Relaxed surfaces of Ni4AlSi3 (Pm)

Miller indices refer to the conventional cell with roughly a = 5.1 Å, b = 3.5 Å, c = 5.5 Å, beta = 90.3°. A slab's termination, or an adsorbate's site, needn't be the most stable one. Unless it was free, the lattice is the bulk crystal's, which may come from another functional.

A (011) slab (4 Al, 16 Ni and 12 Si atoms), relaxed in r2SCAN with the first 16 atoms held:
32
Lattice="5.2775 0 0 -0.0164 6.5621 0 0 0 24.2312" pbc="T T F"
Al 4.302 2.102 9.792
Si 3.609 5.417 9.811
Ni 0.095 0.113 10.519
Ni 2.557 3.493 10.574
Ni 2.607 0.756 10.88
Ni 5.254 4.072 10.899
Si 0.937 2.087 11.628
Si 1.671 5.384 11.637
Al 4.302 0.527 12.595
Si 3.609 3.842 12.614
Ni 0.078 5.101 13.321
Ni 2.557 1.918 13.376
Ni 5.254 2.497 13.702
Ni 2.591 5.743 13.682
Si 0.937 0.513 14.43
Si 1.671 3.81 14.439
Al 4.345 3.632 7.11
Si 3.616 0.321 7.262
Ni 0.064 1.61 7.794
Ni 2.593 4.949 7.888
Ni 2.662 2.253 7.999
Ni 5.233 5.587 8.131
Si 0.982 3.586 8.741
Si 1.676 0.349 8.772
Al 4.251 5.577 15.402
Si 3.63 2.327 15.494
Ni 2.526 0.404 16.143
Ni 0.087 3.608 16.2
Ni 0.008 1.02 16.406
Ni 2.597 4.249 16.431
Si 0.913 5.596 16.995
Si 1.719 2.298 17.074
